Relaxed structures: Ni6GeTe2

In Ni6GeTe2, one Te atom in 8 (8-fold site) was replaced by P, S or Se. All runs used one cell of 36 atoms, in which the atoms and the lattice relaxed.

Ni6GeTe2 (I4mm), relaxed in r2SCAN:
{"group": "I4mm", "cell": {"a": 3.715, "c": 18.747}, "sites": [["Ge", "2a", 0, 0, 0.4993], ["Ni", "2a", 0, 0, 0.0003], ["Ni", "2a", 0, 0, 0.3089], ["Ni", "4b", 0, 0.5, 0.0872], ["Ni", "4b", 0, 0.5, 0.4128], ["Te", "2a", 0, 0, 0.1748], ["Te", "2a", 0, 0, 0.8185]]}

Ni6GeTe2 (started in I4mm), relaxed in HSE06:
{"group": "Cm", "cell": {"a": 5.236, "b": 5.238, "c": 9.746, "beta": 105.58}, "sites": [["Ge", "2a", 0.0016, 0.5, 0.003], ["Ni", "2a", 0.1936, 0.5, 0.3873], ["Ni", "2a", 0.499, 0.5, 0.998], ["Ni", "4b", 0.1622, 0.25, 0.8244], ["Ni", "4b", 0.3369, 0.25, 0.1739], ["Te", "2a", 0.1792, 0, 0.3584], ["Te", "2a", 0.3264, 0.5, 0.6526]]}

P substituting for Te (8-fold site) in Ni6GeTe2 (I4mm), 1 in 8, relaxed in r2SCAN:
36
Lattice="-7.2946 -0.0003 -0.0001 0.0003 7.2946 0.0001 1.8237 1.8237 -9.5826" pbc="T T T"
Ni -5.451 5.49 -9.553
Ni -1.841 5.489 -9.58
Ni -5.452 9.101 -9.58
Ni -3.648 1.825 -7.88
Ni 0.003 1.825 -7.932
Ni -5.47 3.65 -7.923
Ni -1.822 3.65 -7.932
Ni -3.648 5.471 -7.868
Ni 0.004 5.471 -7.923
Ni -5.471 7.293 -7.868
Ni -1.822 7.294 -7.88
Te -5.499 1.853 -6.223
Te -1.794 1.854 -6.226
Te -5.499 5.443 -6.216
Te -1.794 5.443 -6.223
Ni -5.804 2.146 -3.739
Ni -1.501 2.146 -3.735
Ni -5.804 5.137 -3.74
Ni -1.501 5.138 -3.738
Te -3.649 3.645 -3.487
Te -3.641 7.3 -3.471
Te -0.002 7.293 -3.487
P -0.005 3.642 -3.02
Ni -3.646 5.468 -1.752
Ni -5.473 7.296 -1.752
Ni -3.646 1.828 -1.734
Ni -5.482 3.647 -1.668
Ni 0 5.459 -1.668
Ni -1.818 7.295 -1.734
Ni 0 1.836 -1.649
Ni -1.811 3.648 -1.649
Ge -5.459 1.812 -0.018
Ge -1.835 1.812 -0.028
Ge -5.459 5.482 -0.01
Ge -1.835 5.483 -0.018
Ni -3.663 7.278 -0.018

P substituting for Te (8-fold site) in Ni6GeTe2 (I4mm), 1 in 8, relaxed in PBEsol:
36
Lattice="-7.2338 -0.0001 0.0001 0.0001 7.2338 -0.0001 1.8087 1.8087 -9.5288" pbc="T T T"
Ni -5.404 5.447 -9.497
Ni -1.826 5.445 -9.525
Ni -5.406 9.024 -9.525
Ni 0.003 1.811 -7.868
Ni -5.426 3.621 -7.86
Ni -1.805 3.62 -7.868
Ni 0.004 5.424 -7.86
Ni -3.618 1.811 -7.813
Ni -3.618 5.425 -7.802
Ni -5.426 7.232 -7.802
Ni -1.806 7.233 -7.814
Te -5.453 1.838 -6.153
Te -1.779 1.838 -6.157
Te -1.779 5.398 -6.153
Te -5.453 5.398 -6.146
Ni -5.725 2.096 -3.698
Ni -1.515 2.102 -3.697
Ni -5.719 5.132 -3.696
Ni -1.521 5.126 -3.698
Te -3.618 3.613 -3.516
Te -3.613 7.237 -3.518
Te -0.004 7.232 -3.516
P -0.002 3.615 -3.02
Ni -3.617 1.809 -1.758
Ni -3.616 5.425 -1.775
Ni -5.426 7.235 -1.775
Ni -1.808 7.234 -1.758
Ni 0 1.815 -1.653
Ni -5.43 3.616 -1.672
Ni -1.802 3.617 -1.653
Ni -0.001 5.421 -1.673
Ge -5.41 1.793 -0.02
Ge -1.825 1.792 -0.031
Ge -5.411 5.44 -0.011
Ge -1.824 5.441 -0.021
Ni -3.634 7.217 -0.021

P substituting for Te (8-fold site) in Ni6GeTe2 (I4mm), 1 in 8, relaxed in HSE06:
36
Lattice="-7.2485 -0.0014 0.0009 0.0014 7.2485 -0.0009 1.8137 1.8137 -9.6167" pbc="T T T"
Ni -5.416 5.455 -9.576
Ni -1.826 5.457 -9.605
Ni -5.414 9.045 -9.605
Ni -3.624 1.815 -7.889
Ni 0.007 1.816 -7.944
Ni -5.433 3.629 -7.926
Ni -1.807 3.63 -7.944
Ni -3.623 5.438 -7.874
Ni 0.007 5.439 -7.927
Ni -5.433 7.247 -7.874
Ni -1.807 7.248 -7.89
Te -1.78 1.844 -6.257
Te -5.462 1.841 -6.249
Te -5.46 5.411 -6.239
Te -1.781 5.41 -6.25
Ni -5.771 2.137 -3.785
Ni -1.489 2.135 -3.783
Ni -5.775 5.096 -3.785
Ni -1.486 5.101 -3.785
Te -3.626 3.623 -3.47
Te 0 7.246 -3.471
Te -3.616 7.255 -3.485
P -0.006 3.618 -3.009
Ni -3.621 5.439 -1.768
Ni -5.432 7.249 -1.768
Ni -1.811 7.249 -1.751
Ni -3.623 1.811 -1.75
Ni -0.001 1.824 -1.661
Ni -5.449 3.621 -1.677
Ni -1.799 3.623 -1.661
Ni -0.001 5.423 -1.678
Ge -5.426 1.802 -0.034
Ge -1.821 1.803 -0.042
Ge -5.425 5.445 -0.028
Ge -1.82 5.446 -0.035
Ni -3.639 7.232 -0.007

S substituting for Te (8-fold site) in Ni6GeTe2 (I4mm), 1 in 8, relaxed in r2SCAN:
36
Lattice="-7.3162 -0.0001 0.0004 0.0001 7.3162 -0.0004 1.8295 1.8295 -9.4921" pbc="T T T"
Ni -5.465 5.509 -9.456
Ni 0.001 1.83 -7.851
Ni -1.828 3.66 -7.851
Ni -3.659 1.833 -7.798
Ni -5.488 3.655 -7.846
Ni -3.653 5.484 -7.79
Ni -0.003 5.486 -7.847
Ni -5.49 7.321 -7.79
Ni -1.825 7.316 -7.798
Te -1.803 1.855 -6.153
Te -5.512 1.855 -6.148
Te -5.511 5.463 -6.15
Te -1.803 5.462 -6.148
Ni -5.612 1.951 -3.655
Ni -1.701 1.957 -3.654
Ni -5.604 5.37 -3.659
Ni -1.707 5.362 -3.656
Te -3.657 3.656 -3.474
Te -3.655 7.319 -3.477
Te -0.002 7.317 -3.474
S -0.005 3.653 -3.069
Ni -3.658 1.833 -1.698
Ni 0 1.86 -1.668
Ni -5.521 3.658 -1.692
Ni -1.798 3.658 -1.668
Ni -3.658 5.484 -1.716
Ni 0 5.454 -1.692
Ni -5.491 7.316 -1.716
Ni -1.825 7.316 -1.699
Ge -5.481 1.823 -0.027
Ge -1.836 1.822 -0.033
Ni -3.678 3.676 -0.013
Ge -5.482 5.492 -0.017
Ge -1.835 5.493 -0.027
Ni -7.298 7.296 -0.013
Ni -3.676 7.298 -0.009

S substituting for Te (8-fold site) in Ni6GeTe2 (I4mm), 1 in 8, relaxed in PBEsol:
36
Lattice="-7.246 0.0007 0 -0.0007 7.246 0 1.8114 1.8114 -9.4803" pbc="T T T"
Ni -5.412 5.458 -9.437
Ni -3.624 1.815 -7.769
Ni 0.001 1.814 -7.825
Ni -5.437 3.621 -7.819
Ni -1.81 3.625 -7.825
Ni -3.62 5.431 -7.759
Ni -0.003 5.433 -7.819
Ni -1.809 7.245 -7.769
Ni -5.439 7.25 -7.759
Te -5.461 1.839 -6.112
Te -1.785 1.838 -6.117
Te -5.461 5.409 -6.112
Te -1.785 5.408 -6.112
Ni -5.619 1.989 -3.654
Ni -1.627 1.997 -3.653
Ni -5.613 5.257 -3.655
Ni -1.635 5.251 -3.654
Te -3.623 3.62 -3.506
Te -3.621 7.249 -3.513
Te -0.004 7.246 -3.506
S -0.003 3.621 -3.066
Ni -3.623 5.432 -1.752
Ni -5.438 7.247 -1.752
Ni -3.623 1.815 -1.734
Ni 0 1.837 -1.667
Ni -5.461 3.623 -1.689
Ni -1.787 3.623 -1.667
Ni -0.001 5.408 -1.689
Ni -1.809 7.246 -1.734
Ge -5.424 1.801 -0.026
Ge -1.824 1.8 -0.034
Ni -3.644 3.643 -0.009
Ge -5.425 5.445 -0.014
Ge -1.823 5.446 -0.026
Ni -7.227 7.226 -0.009
Ni -3.642 7.228 -0.016

S substituting for Te (8-fold site) in Ni6GeTe2 (I4mm), 1 in 8, relaxed in HSE06:
36
Lattice="-7.2584 -0.0016 0.0003 0.0016 7.2584 -0.0003 1.8153 1.8153 -9.5742" pbc="T T T"
Ni -5.422 5.463 -9.519
Ni -3.63 1.819 -7.852
Ni 0.002 1.818 -7.905
Ni -5.445 3.626 -7.893
Ni -1.811 3.631 -7.905
Ni -0.001 5.441 -7.894
Ni -1.808 7.257 -7.852
Ni -3.624 5.439 -7.839
Ni -5.446 7.261 -7.839
Te -5.467 1.837 -6.214
Te -1.79 1.839 -6.222
Te -5.465 5.42 -6.213
Te -1.79 5.42 -6.215
Ni -5.692 2.055 -3.747
Ni -1.564 2.064 -3.747
Ni -5.682 5.203 -3.748
Ni -1.572 5.195 -3.747
Te -3.629 3.625 -3.465
Te -3.627 7.259 -3.488
Te -0.002 7.258 -3.465
S 0 3.628 -3.028
Ni -3.627 5.443 -1.758
Ni -5.442 7.258 -1.758
Ni -3.629 1.813 -1.741
Ni -0.001 1.841 -1.656
Ni -5.47 3.627 -1.676
Ni -1.788 3.628 -1.656
Ni 0 5.417 -1.676
Ni -1.814 7.258 -1.741
Ge -5.433 1.802 -0.04
Ge -1.826 1.802 -0.046
Ni -3.646 3.646 -0.002
Ge -5.432 5.453 -0.032
Ge -1.825 5.454 -0.04
Ni -7.239 7.239 -0.002
Ni -3.645 7.24 -0.009

Se substituting for Te (8-fold site) in Ni6GeTe2 (I4mm), 1 in 8, relaxed in r2SCAN:
36
Lattice="-7.3685 -0.0001 0.0001 0.0001 7.3685 -0.0001 1.8423 1.8423 -9.4288" pbc="T T T"
Ni -5.514 5.539 -9.409
Ni -1.854 9.199 -9.428
Ni -3.684 1.844 -7.758
Ni 0 1.842 -7.792
Ni -5.527 3.681 -7.79
Ni -1.842 3.685 -7.792
Ni -3.681 5.524 -7.756
Ni -0.003 5.526 -7.791
Ni -5.528 7.372 -7.756
Ni -1.84 7.368 -7.758
Te -5.542 1.858 -6.114
Te -1.826 1.858 -6.117
Te -5.541 5.511 -6.118
Te -1.826 5.511 -6.115
Ni -5.551 1.867 -3.615
Ni -1.816 1.868 -3.614
Ni -5.55 5.503 -3.618
Ni -1.817 5.501 -3.615
Te -3.683 3.683 -3.44
Te -3.682 7.37 -3.441
Te -0.001 7.369 -3.44
Se -0.002 3.682 -3.239
Ni -3.684 1.845 -1.657
Ni 0 1.86 -1.661
Ni -5.545 3.684 -1.675
Ni -1.824 3.684 -1.661
Ni -3.684 5.524 -1.669
Ni 0 5.508 -1.675
Ni -5.529 7.368 -1.669
Ni -1.839 7.369 -1.658
Ge -5.527 1.842 -0.022
Ge -1.842 1.842 -0.025
Ni -3.697 3.696 -0.005
Ge -5.527 5.526 -0.015
Ge -1.842 5.526 -0.022
Ni -7.357 7.356 -0.005

Se substituting for Te (8-fold site) in Ni6GeTe2 (I4mm), 1 in 8, relaxed in PBEsol:
36
Lattice="-7.3058 -0.0002 0.0001 0.0002 7.3058 -0.0001 1.8266 1.8266 -9.3891" pbc="T T T"
Ni -5.466 5.493 -9.371
Ni -3.653 1.828 -7.703
Ni 0 1.827 -7.739
Ni -5.48 3.65 -7.738
Ni -1.826 3.653 -7.739
Ni -3.65 5.477 -7.701
Ni -0.002 5.479 -7.738
Ni -5.481 7.309 -7.701
Ni -1.824 7.306 -7.703
Te -5.496 1.843 -6.055
Te -1.81 1.843 -6.057
Te -5.495 5.463 -6.058
Te -1.809 5.463 -6.056
Ni -5.516 1.863 -3.588
Ni -1.789 1.864 -3.587
Ni -5.515 5.443 -3.591
Ni -1.79 5.442 -3.588
Te -3.652 3.652 -3.47
Te -3.651 7.307 -3.472
Te -0.001 7.307 -3.47
Se -0.002 3.651 -3.257
Ni -3.653 1.829 -1.678
Ni 0 1.842 -1.673
Ni -5.496 3.653 -1.687
Ni -1.811 3.653 -1.673
Ni -3.653 5.476 -1.69
Ni 0 5.463 -1.687
Ni -5.482 7.306 -1.69
Ni -1.823 7.306 -1.678
Ge -5.478 1.825 -0.022
Ge -1.828 1.825 -0.027
Ni -3.666 3.665 -0.004
Ge -5.478 5.481 -0.015
Ge -1.828 5.481 -0.022
Ni -7.293 7.292 -0.004
Ni -3.665 7.293 -0.001

Se substituting for Te (8-fold site) in Ni6GeTe2 (I4mm), 1 in 8, relaxed in HSE06:
36
Lattice="-7.3241 -0.0012 0 0.0012 7.3241 0 1.8313 1.8313 -9.4843" pbc="T T T"
Ni -5.482 5.502 -9.453
Ni -1.84 5.503 -9.478
Ni -5.481 9.144 -9.478
Ni -1.84 9.144 -9.472
Ni -3.662 1.832 -7.788
Ni 0.001 1.831 -7.82
Ni -5.493 3.658 -7.818
Ni -1.83 3.662 -7.82
Ni -3.658 5.491 -7.788
Ni -0.002 5.493 -7.818
Ni -5.494 7.326 -7.788
Ni -1.828 7.323 -7.788
Te -5.507 1.843 -6.166
Te -1.817 1.844 -6.168
Te -5.505 5.479 -6.169
Te -1.817 5.479 -6.166
Ni -5.531 1.869 -3.687
Ni -1.792 1.869 -3.685
Ni -5.529 5.455 -3.69
Ni -1.792 5.454 -3.687
Te -3.661 3.661 -3.424
Te -3.659 7.325 -3.427
Te 0 7.325 -3.424
Se -0.001 3.661 -3.204
Ni -3.661 1.833 -1.673
Ni 0 1.848 -1.668
Ni -5.51 3.66 -1.678
Ni -1.814 3.661 -1.668
Ni -3.66 5.49 -1.684
Ni 0 5.476 -1.678
Ni -5.494 7.324 -1.684
Ni -1.827 7.324 -1.673
Ge -5.492 1.828 -0.04
Ge -1.832 1.829 -0.042
Ge -5.491 5.494 -0.037
Ge -1.832 5.494 -0.04
